Relaxed structures from a DFT study of an N vacancy near the interface of Si2N2O on Si(001)

They can include metastable forms and reference structures, such as a clean host or a free molecule. Learned potentials proposed many of the starting structures, and made any amorphous part.

A periodic cell (H16N99O50Si322, net moment 1 μB), relaxed in HSE06:
487
Lattice="11.5491 11.5491 0 -11.5491 11.5491 0 -0.0578 0.2343 28.0609" pbc="T T T"
O -4.192 7.463 0.095
O 7.312 7.452 0.136
N 8.158 11.613 0.08
N 11.299 11.787 0.13
N -0.231 11.762 0.168
N -8.057 14.871 0.359
N 3.495 14.864 0.368
Si -2.042 3.827 0.671
Si -5.007 11.482 0.675
Si 6.495 11.483 0.744
Si -2.05 15.444 0.721
Si -5.655 7.616 0.854
Si 5.845 7.62 0.88
Si 1.351 7.747 0.909
Si -10.194 11.882 0.867
Si 1.369 11.869 0.899
Si -6.459 15.231 0.931
Si 5.097 15.204 0.934
Si 1.359 19.306 0.92
Si -1.083 7.782 1.006
Si -1.85 11.631 0.983
Si 9.702 11.636 1.019
Si -1.079 19.345 1.014
Si 2.056 4.003 1.126
Si 2.074 15.559 1.145
Si -1.918 5.812 2.046
Si -9.668 9.808 2.036
Si 1.884 9.791 2.043
Si -5.589 9.633 2.091
Si 5.931 9.626 2.13
Si -5.741 13.347 2.118
Si -1.933 17.402 2.09
Si 5.566 5.694 2.197
Si 5.782 13.343 2.163
Si 5.59 17.237 2.17
Si -2.019 2.046 2.274
Si -1.798 9.659 2.256
Si -2.026 13.595 2.252
Si -1.784 21.211 2.276
Si 1.663 2.071 2.403
Si 1.912 5.96 2.359
Si 1.662 13.624 2.417
Si 1.917 17.518 2.373
Si -3.898 5.784 3.426
Si 3.876 9.743 3.398
Si -7.658 9.752 3.368
Si -3.916 17.353 3.449
Si -7.753 13.45 3.483
Si 3.782 13.455 3.515
Si -0.083 5.755 3.588
Si -3.77 9.606 3.569
Si 7.779 9.607 3.576
Si 0.084 9.735 3.62
Si -3.927 13.531 3.594
Si 7.621 13.526 3.607
Si -0.08 17.315 3.604
Si 0.097 21.286 3.633
Si 3.809 5.911 3.696
Si -0.197 13.583 3.748
Si 3.831 17.464 3.682
Si -0.184 2.038 3.754
Si -3.88 3.929 4.902
Si -3.865 7.682 4.898
Si -0.024 7.748 4.91
Si -7.685 7.887 4.904
Si 3.851 7.88 4.923
Si -7.726 11.583 4.884
Si -3.855 11.572 4.91
Si 3.813 11.58 4.903
Si 7.694 11.568 4.92
Si -7.725 15.414 4.87
Si 3.825 15.426 4.877
Si -3.883 15.479 4.9
Si -3.871 19.242 4.918
Si -0.015 19.302 4.925
Si -0.038 0.069 5.02
Si -0.043 11.615 5.014
Si -0.071 3.942 5.057
Si -0.077 15.488 5.054
Si -5.812 15.478 6.248
Si -2.008 3.931 6.339
Si 1.927 3.887 6.278
Si -1.951 7.739 6.292
Si -5.78 7.792 6.287
Si 1.911 7.772 6.275
Si 5.761 7.794 6.3
Si -9.624 11.614 6.299
Si -5.796 11.604 6.253
Si -1.976 11.589 6.334
Si 1.913 11.612 6.307
Si 5.751 11.604 6.261
Si 9.576 11.59 6.339
Si 1.923 15.44 6.277
Si -2.012 15.481 6.34
Si 5.74 15.481 6.251
Si -1.948 19.292 6.3
Si 1.926 19.324 6.272
Si 1.935 5.819 7.618
Si 5.731 5.835 7.637
Si -5.791 13.552 7.609
Si 5.758 13.554 7.612
Si 1.937 17.371 7.617
Si 5.732 17.387 7.636
Si -1.966 5.836 7.69
Si -5.788 9.715 7.656
Si -1.977 9.668 7.68
Si 1.889 9.688 7.659
Si 5.757 9.717 7.665
Si 9.575 9.67 7.686
Si -9.628 13.538 7.656
Si -1.971 13.539 7.667
Si 1.918 13.542 7.656
Si 9.579 13.54 7.669
Si -1.965 17.385 7.692
Si 1.899 21.239 7.655
Si -0.02 1.997 8.998
Si -3.903 5.832 9.026
Si 0.006 5.796 8.984
Si 3.821 5.816 9.014
Si -7.719 9.711 9.016
Si -3.894 9.718 9.05
Si -0.027 9.686 9.021
Si 3.823 9.713 9.018
Si -0.023 13.549 8.998
Si -7.702 13.569 8.995
Si -3.895 13.553 9.013
Si 3.844 13.571 8.995
Si 7.655 13.554 9.015
Si 0.007 17.347 8.984
Si -3.903 17.381 9.027
Si 3.822 17.365 9.015
Si -0.02 21.236 9.019
Si 7.656 9.72 9.053
Si 0.003 7.72 10.322
Si 3.825 7.755 10.328
Si 0.005 19.27 10.321
Si 3.825 19.303 10.332
Si -0.017 0.09 10.363
Si -0.007 3.897 10.399
Si -3.906 7.764 10.356
Si 7.646 7.765 10.357
Si -0.021 11.641 10.362
Si -7.71 11.671 10.365
Si -3.89 11.665 10.406
Si 3.835 11.674 10.366
Si 7.659 11.667 10.407
Si -0.007 15.448 10.4
Si -7.731 15.453 10.417
Si -3.888 15.45 10.413
Si 3.814 15.454 10.418
Si 7.659 15.452 10.413
Si -1.938 7.731 11.633
Si -1.934 19.279 11.634
Si -5.828 7.728 11.707
Si 5.721 7.732 11.701
Si 1.918 7.763 11.689
Si -9.635 11.712 11.72
Si -1.937 11.657 11.726
Si 1.91 11.717 11.721
Si 9.614 11.656 11.724
Si 1.917 19.31 11.692
Si -1.938 3.895 11.762
Si 1.895 3.901 11.813
Si -5.821 11.677 11.772
Si 5.727 11.68 11.772
Si -5.814 15.434 11.791
Si -1.938 15.445 11.764
Si 5.731 15.435 11.791
Si 1.892 15.451 11.817
Si -1.923 9.658 12.945
Si 1.908 9.747 12.95
Si -1.92 21.207 12.945
Si -9.643 9.743 12.954
Si -5.852 9.678 12.988
Si 5.697 9.679 12.984
Si -1.975 5.864 13.055
Si 1.926 5.878 13.108
Si -5.797 17.375 13.106
Si -1.971 17.413 13.059
Si 1.919 17.426 13.116
Si 5.744 17.37 13.115
Si -1.892 1.984 13.175
Si -1.892 13.534 13.177
Si -9.656 13.547 13.258
Si 1.885 13.549 13.263
Si -5.825 13.562 13.253
Si 5.717 13.565 13.253
Si -3.878 9.549 14.204
Si 7.671 9.542 14.197
Si -7.775 9.697 14.337
Si 3.776 9.709 14.335
Si 0.003 9.837 14.273
Si 0.001 21.382 14.281
Si -0.053 6.006 14.377
Si -0.056 17.552 14.394
Si -3.873 5.782 14.465
Si 3.86 5.817 14.497
Si -3.813 13.496 14.526
Si 7.732 13.494 14.519
Si -3.87 17.337 14.464
Si 3.848 17.36 14.508
Si -0.028 2.047 14.685
Si -7.755 13.538 14.703
Si 3.786 13.542 14.707
Si -0.035 13.601 14.695
Si -3.884 11.373 15.593
Si 7.658 11.368 15.577
Si -3.948 7.756 15.728
Si 3.783 7.818 15.715
Si -0.017 8.011 15.66
Si -3.938 19.308 15.733
Si 3.77 19.359 15.728
Si -0.025 19.559 15.675
Si 0.011 4.206 15.832
Si -3.733 3.894 15.897
Si -7.746 11.44 15.903
Si 3.801 11.449 15.911
Si -0.105 11.502 15.939
Si -3.724 15.453 15.897
Si -0.003 15.757 15.861
Si -0.101 23.052 15.943
Si 3.829 4.018 16.066
Si 3.796 15.564 16.082
Si -1.991 8.229 16.901
Si -5.698 10.696 16.894
Si 5.853 10.696 16.893
Si -1.993 19.789 16.929
Si 1.86 7.886 17.074
Si -5.896 8.182 17.058
Si 5.663 8.187 17.051
Si 9.364 11.132 17.147
Si 1.844 19.424 17.096
Si -2.175 11.124 17.164
Si -5.637 15.224 17.228
Si 5.885 15.224 17.216
Si -1.806 4.429 17.3
Si 1.824 4.669 17.289
Si -9.707 11.104 17.26
Si 1.832 11.12 17.264
Si -1.821 16.007 17.327
Si 1.79 16.209 17.343
N 1.705 6.32 18.008
N 1.907 9.462 17.982
N -2.44 9.593 18.043
O -2.242 12.552 18.012
O 9.255 12.57 17.97
N 1.903 21 17.994
N 9.101 9.618 18.051
N 1.662 17.87 18.05
H -1.456 3.357 18.254
N -5.44 13.749 18.262
N 6.071 13.75 18.253
H -1.501 14.926 18.28
O 1.546 3.51 18.431
Si -1.768 6.587 18.449
O -6.226 7.271 18.425
O 5.345 7.266 18.412
O 1.494 15.06 18.495
Si -1.778 18.172 18.505
N -9.576 12.213 18.598
N 1.94 12.221 18.613
N -5.211 16.247 18.621
N 6.287 16.247 18.61
Si -5.378 12.048 18.728
Si 6.16 12.057 18.725
N -3.276 7.157 19.08
N -3.278 18.756 19.134
Si 1.791 2.228 19.372
Si 5.528 5.986 19.412
Si 1.731 13.768 19.434
Si 5.495 17.532 19.418
Si -3.235 8.85 19.469
Si 8.308 8.905 19.495
Si -2.683 13.004 19.493
Si 8.845 13.031 19.454
Si -4.88 14.816 19.503
Si 6.63 14.821 19.489
N -0.511 7.045 19.623
N -6.669 11.211 19.608
N 4.861 11.231 19.6
Si 1.137 6.566 19.661
Si 1.669 9.464 19.688
Si -8.206 11.895 19.714
Si 3.32 11.906 19.714
Si 1.101 18.129 19.711
N -0.539 18.635 19.699
Si 1.664 21.015 19.701
H -3.636 6.676 19.898
O -4.716 9.386 19.933
O 6.816 9.423 19.938
N -4.037 12.027 19.876
N 7.502 12.058 19.882
N -8.128 13.611 19.938
N 8.248 14.598 19.901
N 4.134 5.139 19.973
N 3.372 13.611 19.979
N -3.285 14.562 19.973
N 4.102 16.691 19.998
H -3.637 18.285 19.958
O 0.096 9.649 20.052
O 0.095 21.232 20.062
N 2.126 7.916 20.325
O 10.146 12.757 20.383
N 2.1 19.472 20.368
O -1.413 12.717 20.454
N -9.002 10.632 20.613
N 2.536 10.637 20.616
Si -7.398 14.976 20.644
Si -0.692 8.385 20.715
Si 4.119 14.976 20.667
N 1.377 5.326 20.76
O -5.283 6.47 20.825
O 6.261 6.497 20.83
Si -6.018 10.008 20.753
Si 5.518 10.047 20.756
O -5.81 14.685 20.842
O 5.714 14.682 20.838
N 1.337 16.873 20.794
Si -0.712 20.007 20.771
N 0.872 2.526 20.862
N -2.308 8.787 20.931
N 0.809 14.051 20.948
N -2.324 20.451 20.966
Si 3.032 5.488 21.219
Si 2.996 17.033 21.244
N -6.807 8.588 21.442
N 4.734 8.625 21.443
Si -0.644 2.139 21.474
Si -3.06 3.341 21.596
Si -4.039 11.875 21.59
Si 7.489 11.962 21.606
Si -0.698 13.617 21.602
O -1.446 3.566 21.654
Si -3.108 14.801 21.69
Si 1.382 3.918 21.76
Si 3.084 8.142 21.795
O -1.501 15.04 21.8
Si 1.34 15.463 21.801
Si 3.089 19.687 21.822
N 3.094 3.894 21.86
N 3.059 15.441 21.883
H -3.787 4.524 22.03
N -5.503 11.126 21.994
N 6.024 11.191 21.983
Si -5.636 7.435 22.114
Si 5.904 7.471 22.111
H -3.85 15.972 22.139
O -0.037 8.134 22.182
Si -9.104 10.772 22.289
Si 2.417 10.774 22.291
N -2.825 10.964 22.339
O -0.095 19.827 22.265
N 8.655 11.047 22.437
N 8.113 13.405 22.423
N 3.09 6.591 22.495
Si -2.856 9.279 22.474
Si 8.659 9.35 22.527
N -3.497 13.304 22.489
N 3.07 18.136 22.519
N -4.361 8.441 22.748
O -7.913 11.725 22.722
N 7.164 8.487 22.758
O -10.448 11.415 22.849
O 1.079 11.442 22.841
O 3.607 11.698 22.787
N 2.557 9.244 22.979
N -8.944 9.257 23.009
N -0.676 1.531 23.085
Si -6.397 11.863 23.226
Si 5.132 11.866 23.244
N -0.796 12.968 23.222
Si 9.285 12.397 23.326
N 0.838 4.271 23.417
Si -2.403 12.249 23.411
N -6.346 13.573 23.393
N 5.162 13.575 23.408
H -5.463 14.061 23.422
H 6.034 14.084 23.439
N 0.799 15.845 23.446
N -6.164 6.367 23.479
N 5.39 6.403 23.476
Si -0.47 8.026 23.74
H -4.712 8.738 23.657
H 6.845 8.693 23.703
Si 0.858 1.115 23.846
Si -0.528 19.713 23.832
O -3.616 5.983 23.882
N -1.041 6.452 23.944
N -1.81 9.106 23.904
Si 0.811 12.641 23.897
N -9.305 13.683 23.938
O -3.61 17.612 23.902
Si 3.782 5.982 23.982
N 2.183 13.697 23.96
Si 3.77 17.527 23.997
N -1.039 18.108 24.01
N -1.917 20.761 23.996
Si -7.639 14.16 24.301
Si 3.86 14.152 24.317
N 3.525 4.32 24.427
Si -0.234 5.062 24.413
Si -0.238 16.694 24.436
N 3.492 15.868 24.459
Si 1.923 3.684 24.646
Si -5.033 5.902 24.628
Si 2.154 9.321 24.634
Si -5.034 17.494 24.63
Si 1.879 15.25 24.679
Si 2.185 20.926 24.662
Si -2.349 5.874 24.834
N 0.857 8.164 24.836
N -6.14 11.341 24.823
N 5.435 11.305 24.827
H 1.696 10.643 24.942
N -3.019 11.549 24.907
Si -2.354 17.504 24.872
N 0.849 19.815 24.887
N -1.671 4.284 24.992
H -9.755 10.727 24.95
N -1.669 15.922 25.031
H -6.366 10.406 25.13
H 5.144 10.377 25.107
O 6.526 15.945 25.236
O -5.005 15.991 25.234
Si -2.337 10.012 25.274
N 3.188 6.774 25.404
Si 9.01 10.184 25.37
O -11.023 12.301 25.399
N 3.189 18.365 25.395
O 0.57 12.255 25.456
O 3.418 9.284 25.728
O -5.105 7.046 25.791
O 6.394 7.055 25.817
O -8.112 9.315 25.767
N 0.644 5.499 25.878
Si 1.492 6.948 25.876
N 0.686 17.088 25.88
Si 1.497 18.558 25.88
N -7.406 13.624 25.969
N 4.111 13.587 25.974
O -3.452 9.137 26.088
O 7.974 9.157 26.128
Si -6.123 12.513 26.071
Si 5.396 12.471 26.088
N 6.871 13.383 26.105
N -4.677 13.485 26.145
N 9.681 13.152 26.2
O -1.186 22.057 26.235
N 1.663 3.235 26.305
O -2.633 6.621 26.251
O -1.136 10.478 26.277
N -1.753 13.281 26.317
N 1.63 14.791 26.341
O -2.672 18.217 26.295
Si -1.825 3.309 26.386
Si 8.19 12.294 26.416
Si -3.284 12.515 26.37
Si -1.782 14.978 26.445
Si -0.574 12.015 26.541
Si 10.95 12.016 26.498
Si -3.838 7.658 26.601
Si 3.521 7.936 26.648
Si -4.67 15.149 26.606
Si 6.878 15.055 26.578
Si -3.901 19.222 26.639
Si 3.539 19.5 26.657
Si -8.601 13.976 27.135
Si 0.771 4.358 27.231
Si 2.929 13.97 27.151
N -3.179 3.793 27.331
Si 0.798 15.971 27.261
N 1.963 7.65 27.388
N -3.174 15.413 27.368
N 1.987 19.215 27.406
O 5.429 11.646 27.502
O -6.101 11.658 27.465
N -0.766 3.81 27.638
O 5.8 15.631 27.592
O -5.755 15.748 27.601
O -6.833 8.006 27.725
O 4.676 8.023 27.741
H -1.539 8.164 27.654
N -0.759 15.527 27.697
H -1.55 19.739 27.668
O -9.162 12.564 27.774
O 2.388 12.556 27.797
N -3.406 11.825 28.005

A periodic cell (H16N99O50Si322, charge -1), relaxed in HSE06:
487
Lattice="11.5491 11.5491 0 -11.5491 11.5491 0 -0.0578 0.2343 28.0609" pbc="T T T"
O -4.197 7.462 0.089
O 7.298 7.413 0.168
N -0.221 11.763 0.167
N 11.309 11.773 0.17
N 8.165 11.499 0.326
N 3.509 14.839 0.364
N -8.048 14.857 0.364
Si -2.036 3.817 0.693
Si -5.001 11.477 0.677
Si 6.562 11.459 0.749
Si -2.034 15.443 0.724
Si -5.658 7.606 0.854
Si 5.828 7.615 0.904
Si 1.355 7.741 0.916
Si -10.197 11.87 0.883
Si 1.385 11.862 0.894
Si -6.453 15.221 0.938
Si 1.363 19.297 0.925
Si -1.078 7.773 1.016
Si -1.841 11.63 0.984
Si 5.117 15.124 0.953
Si -1.071 19.351 1.038
Si 2.071 3.993 1.139
Si 9.673 11.618 1.066
Si 2.093 15.538 1.141
Si 1.89 9.784 2.05
Si -1.912 5.804 2.057
Si -5.586 9.625 2.091
Si 5.901 9.626 2.128
Si -9.662 9.796 2.052
Si -5.734 13.338 2.122
Si 5.605 17.205 2.143
Si -1.924 17.401 2.096
Si 5.561 5.682 2.207
Si 5.766 13.286 2.206
Si -2.002 2.042 2.295
Si -1.793 9.656 2.256
Si -2.016 13.592 2.254
Si -1.744 21.207 2.322
Si 1.669 2.064 2.417
Si 1.92 5.953 2.367
Si 1.678 13.612 2.421
Si 1.929 17.501 2.367
Si -3.896 5.775 3.427
Si -7.651 9.74 3.374
Si 3.874 9.723 3.414
Si -7.747 13.444 3.489
Si 3.785 13.447 3.543
Si -3.913 17.351 3.451
Si -0.076 5.748 3.596
Si -3.766 9.6 3.568
Si 7.775 9.599 3.559
Si 0.087 9.73 3.622
Si -3.919 13.528 3.595
Si 7.626 13.523 3.612
Si -0.067 17.306 3.607
Si 3.811 5.902 3.711
Si -0.186 13.576 3.747
Si 3.85 17.444 3.668
Si 0.124 21.256 3.672
Si -0.175 2.045 3.772
Si -3.877 3.92 4.907
Si -3.862 7.674 4.896
Si -0.019 7.742 4.914
Si -7.673 7.866 4.9
Si 3.847 7.871 4.938
Si -7.721 11.574 4.888
Si -3.851 11.567 4.909
Si 3.808 11.565 4.916
Si 7.699 11.558 4.913
Si -7.722 15.405 4.88
Si 3.825 15.42 4.889
Si -3.879 15.477 4.901
Si -3.87 19.248 4.914
Si 0.006 19.281 4.95
Si -0.028 0.064 5.027
Si -0.039 11.609 5.017
Si -0.058 3.942 5.074
Si -0.069 15.48 5.056
Si -2.005 3.929 6.343
Si 1.935 3.885 6.293
Si -1.949 7.734 6.291
Si -5.774 7.785 6.289
Si 1.91 7.764 6.287
Si 5.766 7.788 6.303
Si -9.619 11.609 6.306
Si -5.792 11.6 6.255
Si -1.973 11.585 6.334
Si 1.913 11.603 6.317
Si 5.757 11.597 6.258
Si 9.578 11.582 6.336
Si 1.926 15.438 6.286
Si -5.806 15.474 6.252
Si -2.008 15.476 6.339
Si 5.744 15.478 6.256
Si -1.946 19.284 6.3
Si 1.946 19.304 6.285
Si 1.937 5.815 7.63
Si 5.734 5.831 7.64
Si -5.787 13.548 7.612
Si 5.76 13.548 7.612
Si 1.944 17.361 7.633
Si 5.735 17.382 7.64
Si -1.963 5.833 7.694
Si -5.785 9.71 7.656
Si -1.976 9.663 7.68
Si 1.887 9.682 7.667
Si 5.76 9.714 7.665
Si 9.579 9.665 7.685
Si -9.623 13.533 7.664
Si -1.97 13.536 7.667
Si 1.919 13.537 7.66
Si 9.581 13.534 7.666
Si -1.964 17.38 7.693
Si 1.907 21.231 7.655
Si -0.021 1.994 8.998
Si -3.9 5.831 9.029
Si 0.006 5.793 8.989
Si 3.825 5.814 9.019
Si -7.714 9.708 9.019
Si -3.893 9.716 9.05
Si -0.03 9.682 9.024
Si 3.827 9.711 9.019
Si -0.023 13.546 8.999
Si -7.698 13.567 9
Si -3.892 13.55 9.016
Si 3.847 13.568 8.997
Si 7.657 13.551 9.014
Si 0.008 17.344 8.986
Si -3.9 17.376 9.03
Si 3.829 17.359 9.024
Si -0.016 21.232 9.015
Si 7.659 9.716 9.052
Si 0.001 7.717 10.324
Si 3.827 7.754 10.329
Si 0.004 19.268 10.318
Si 3.828 19.301 10.334
Si -0.007 3.893 10.4
Si -3.906 7.764 10.358
Si 7.646 7.762 10.357
Si -11.565 11.636 10.36
Si -0.024 11.638 10.363
Si -7.708 11.669 10.367
Si -3.89 11.663 10.408
Si 3.833 11.672 10.367
Si 7.659 11.664 10.406
Si -3.888 15.448 10.416
Si -0.01 15.445 10.401
Si 3.817 15.449 10.423
Si 7.66 15.449 10.413
Si -7.729 15.451 10.42
Si -1.938 7.733 11.634
Si -1.933 19.277 11.631
Si -5.826 7.729 11.709
Si 5.721 7.73 11.7
Si 1.918 7.763 11.686
Si -9.635 11.713 11.719
Si -1.938 11.658 11.729
Si 1.906 11.716 11.719
Si 9.615 11.654 11.721
Si 1.915 19.311 11.687
Si -1.938 3.895 11.762
Si 1.895 3.901 11.812
Si -5.819 11.677 11.776
Si 5.726 11.679 11.771
Si -5.813 15.434 11.795
Si -1.938 15.445 11.767
Si 5.733 15.434 11.792
Si 1.889 15.451 11.816
Si -9.643 9.742 12.949
Si -1.924 9.659 12.947
Si 1.902 9.745 12.947
Si -1.919 21.204 12.939
Si -5.852 9.678 12.991
Si 5.692 9.677 12.982
Si -1.974 5.867 13.053
Si 1.927 5.88 13.104
Si -5.798 17.376 13.109
Si -1.972 17.414 13.06
Si 1.912 17.43 13.11
Si 5.745 17.37 13.115
Si -1.891 1.983 13.171
Si -1.895 13.536 13.182
Si -9.656 13.549 13.256
Si 1.876 13.549 13.26
Si -5.825 13.563 13.257
Si 5.715 13.565 13.251
Si 7.67 9.535 14.185
Si -3.879 9.551 14.207
Si -7.78 9.701 14.336
Si 3.767 9.708 14.331
Si 0 9.839 14.276
Si 0.002 21.381 14.274
Si -0.05 6.015 14.371
Si -0.058 17.556 14.396
Si -3.871 5.785 14.463
Si 3.857 5.819 14.498
Si -3.814 13.5 14.532
Si 7.732 13.495 14.512
Si -3.871 17.338 14.465
Si 3.839 17.372 14.496
Si -0.028 2.052 14.681
Si -7.757 13.543 14.704
Si 3.775 13.543 14.697
Si -0.04 13.606 14.701
Si -3.885 11.377 15.595
Si 7.656 11.364 15.554
Si -3.952 7.758 15.73
Si 3.776 7.82 15.716
Si -0.02 8.015 15.664
Si -3.941 19.309 15.732
Si 3.759 19.364 15.726
Si -0.032 19.564 15.676
Si 0.01 4.216 15.823
Si -3.733 3.895 15.89
Si -7.75 11.445 15.902
Si -0.11 11.505 15.942
Si 3.788 11.451 15.901
Si -3.728 15.459 15.904
Si -0.016 15.765 15.868
Si -0.097 23.052 15.93
Si 3.825 4.022 16.069
Si 3.766 15.575 16.057
Si -1.995 8.231 16.904
Si -5.702 10.704 16.892
Si 5.844 10.692 16.857
Si -2 19.796 16.933
Si -5.904 8.196 17.05
Si 5.658 8.185 17.047
Si 1.856 7.891 17.081
Si 9.365 11.132 17.118
Si 1.835 19.432 17.101
Si -2.179 11.128 17.168
Si -5.641 15.233 17.234
Si 5.852 15.243 17.163
Si -1.802 4.431 17.297
Si 1.819 4.672 17.29
Si -9.71 11.11 17.26
Si 1.825 11.123 17.268
Si -1.831 16.023 17.339
Si 1.775 16.222 17.349
O 9.265 12.587 17.907
N 1.701 6.323 18.011
N 1.904 9.467 17.991
N -2.444 9.596 18.045
N 9.099 9.634 18.044
O -2.249 12.556 18.016
N 1.899 21.008 17.997
N 1.643 17.882 18.058
H -1.394 3.358 18.225
N 6.022 13.76 18.193
N -5.444 13.757 18.264
H -1.508 14.939 18.288
O 1.541 3.513 18.431
O -6.242 7.297 18.421
O 5.342 7.27 18.413
Si -1.77 6.591 18.453
O 1.492 15.066 18.498
Si -1.788 18.194 18.522
N -9.58 12.219 18.596
N 1.924 12.225 18.618
N -5.211 16.256 18.628
N 6.242 16.267 18.559
Si -5.383 12.055 18.73
Si 6.136 12.068 18.664
N -3.28 7.161 19.083
N -3.277 18.791 19.159
Si 1.785 2.232 19.375
Si 5.526 5.995 19.422
Si 8.838 13.055 19.383
Si 1.722 13.775 19.439
Si 6.604 14.832 19.413
Si 5.471 17.545 19.398
Si -3.24 8.855 19.473
Si 8.305 8.944 19.5
N 4.844 11.232 19.543
Si -2.689 13.008 19.498
Si -4.883 14.822 19.507
N -0.512 7.053 19.623
N -6.676 11.214 19.603
Si 1.135 6.567 19.666
Si 1.676 9.47 19.7
Si -8.212 11.901 19.715
Si 3.313 11.914 19.704
N 8.245 14.644 19.746
Si 1.084 18.149 19.723
N -0.555 18.665 19.714
Si 1.66 21.029 19.705
N 7.493 12.075 19.8
H -3.648 6.68 19.896
O -4.721 9.391 19.938
O 6.801 9.439 19.921
N -4.045 12.034 19.88
N -8.131 13.616 19.935
N 4.135 5.142 19.98
N 3.364 13.615 19.981
N -3.289 14.567 19.977
N 4.083 16.705 19.983
H -3.645 18.325 19.981
O 0.105 9.657 20.07
O 0.093 21.255 20.063
N 2.126 7.917 20.327
O 10.133 12.783 20.324
N 2.093 19.485 20.371
O -1.417 12.722 20.456
N -9.008 10.646 20.62
N 2.554 10.645 20.628
Si -7.402 14.977 20.648
Si -0.692 8.391 20.72
Si 5.496 10.063 20.723
Si 4.114 14.989 20.653
N 1.373 5.324 20.761
O -5.304 6.48 20.805
O 6.257 6.517 20.838
Si -6.027 10.014 20.753
O -5.813 14.687 20.845
O 5.716 14.7 20.782
N 1.322 16.887 20.798
Si -0.732 20.047 20.78
N 0.868 2.518 20.865
N -2.308 8.797 20.93
N 0.801 14.063 20.948
N -2.333 20.54 20.976
Si 3.027 5.484 21.224
Si 2.986 17.047 21.238
Si -0.669 2.144 21.445
Si -3.062 3.432 21.426
N -6.816 8.598 21.444
N 4.728 8.641 21.439
Si 7.463 12.011 21.523
O -1.448 3.598 21.556
Si -4.051 11.882 21.596
Si -0.704 13.623 21.606
Si -3.115 14.806 21.696
Si 1.374 3.912 21.767
H -3.748 4.652 21.829
Si 3.083 8.139 21.798
O -1.508 15.045 21.805
Si 1.335 15.473 21.803
Si 3.079 19.701 21.827
N 3.087 3.891 21.861
N 5.997 11.236 21.911
N 3.054 15.455 21.87
N -5.52 11.135 21.993
Si -5.645 7.438 22.105
Si 5.909 7.501 22.119
H -3.856 15.978 22.143
O -0.047 8.123 22.186
N 8.042 13.52 22.218
Si -9.137 10.793 22.298
Si 2.423 10.768 22.308
N -2.837 10.968 22.342
O -0.11 19.843 22.266
N 3.095 6.588 22.495
Si -2.86 9.282 22.475
Si 8.644 9.45 22.545
N 8.597 11.156 22.469
N -3.504 13.309 22.493
N 3.068 18.146 22.516
N -4.362 8.436 22.742
O -7.936 11.729 22.743
N 7.165 8.528 22.765
O -10.488 11.447 22.834
O 1.084 11.456 22.828
O 3.614 11.638 22.89
N 2.529 9.228 22.976
N -8.97 9.271 23.004
N -0.749 1.569 23.068
Si -6.413 11.867 23.229
Si 5.159 11.874 23.229
N -0.798 12.97 23.221
Si 9.12 12.621 23.29
N 5.142 13.585 23.346
H 6.002 14.113 23.328
N 0.827 4.28 23.414
Si -2.407 12.254 23.412
N -6.375 13.577 23.39
H -5.497 14.073 23.44
N 0.799 15.852 23.447
N -6.165 6.371 23.47
N 5.393 6.42 23.482
Si -0.476 8.02 23.746
H -4.702 8.706 23.663
H 6.878 8.674 23.731
Si -0.538 19.726 23.834
Si 0.786 1.129 23.853
O -3.615 5.968 23.873
N -1.813 9.11 23.904
Si 0.815 12.647 23.892
N -9.351 13.69 23.947
N 2.185 13.704 23.946
O -3.609 17.63 23.908
Si 3.783 5.982 23.985
N -1.05 6.452 23.957
Si 3.772 17.527 23.993
N -1.04 18.117 24.022
N -1.917 20.789 24.002
Si -7.678 14.148 24.301
Si 3.869 14.143 24.309
N 3.51 4.318 24.43
Si -0.242 5.061 24.42
N 3.501 15.865 24.447
Si -0.236 16.7 24.441
Si -5.032 5.93 24.629
Si 2.146 9.314 24.637
Si -5.033 17.506 24.638
Si 1.902 3.696 24.664
Si 1.889 15.252 24.674
Si 2.176 20.935 24.664
Si -2.358 5.864 24.842
N 0.851 8.155 24.842
N -6.131 11.346 24.821
N 5.579 11.325 24.795
H 1.67 10.632 24.932
H -9.762 10.738 24.939
N -3.016 11.556 24.909
Si -2.356 17.51 24.88
N 0.845 19.815 24.888
N -1.669 4.284 25.013
N -1.669 15.928 25.031
H -6.34 10.406 25.127
H 5.325 10.384 25.068
O -4.998 16.001 25.24
Si -2.327 10.023 25.275
O 6.52 16.007 25.293
N 3.192 6.78 25.403
Si 9.029 10.129 25.432
O -11.062 12.256 25.394
Si 8.356 12.462 25.438
N 3.191 18.366 25.391
O 0.577 12.267 25.452
O 3.411 9.291 25.728
O -5.101 7.114 25.753
O 6.393 7.059 25.83
O -8.118 9.317 25.764
N 0.667 5.479 25.872
Si 1.497 6.941 25.878
N 6.955 13.407 25.925
N 4.148 13.553 25.947
N 0.698 17.079 25.879
Si 1.498 18.558 25.88
N -7.417 13.611 25.966
O -3.432 9.159 26.108
Si -6.122 12.517 26.07
Si 5.499 12.485 26.077
N -4.675 13.491 26.144
O -2.647 6.628 26.247
O 7.97 9.147 26.183
N 9.732 13.165 26.228
N 1.661 3.221 26.321
O -1.119 10.486 26.268
N -1.747 13.284 26.316
N 1.66 14.784 26.335
O -2.675 18.211 26.308
O -1.176 22.021 26.284
Si -1.79 3.303 26.419
Si -3.281 12.521 26.373
Si -1.775 14.981 26.446
Si -0.564 12.023 26.54
Si -3.837 7.679 26.598
Si 10.935 11.994 26.552
Si 6.936 15.025 26.555
Si -4.662 15.155 26.611
Si 3.521 7.943 26.651
Si -3.908 19.206 26.676
Si 3.538 19.502 26.655
Si 2.965 13.945 27.134
Si -8.603 13.958 27.145
Si 0.786 4.353 27.249
N -3.153 3.815 27.338
Si 0.819 15.955 27.259
N 1.963 7.646 27.39
N -3.164 15.414 27.372
N 1.988 19.213 27.405
O -6.092 11.66 27.464
O 5.481 11.717 27.505
O 5.818 15.411 27.603
O -5.749 15.746 27.608
N -0.744 3.816 27.672
O -6.833 8.005 27.721
O 4.673 8.019 27.745
H -1.532 8.153 27.662
N -0.746 15.524 27.694
H -1.553 19.735 27.694
O -9.153 12.549 27.793
O 2.395 12.541 27.783
N -3.399 11.829 28.007
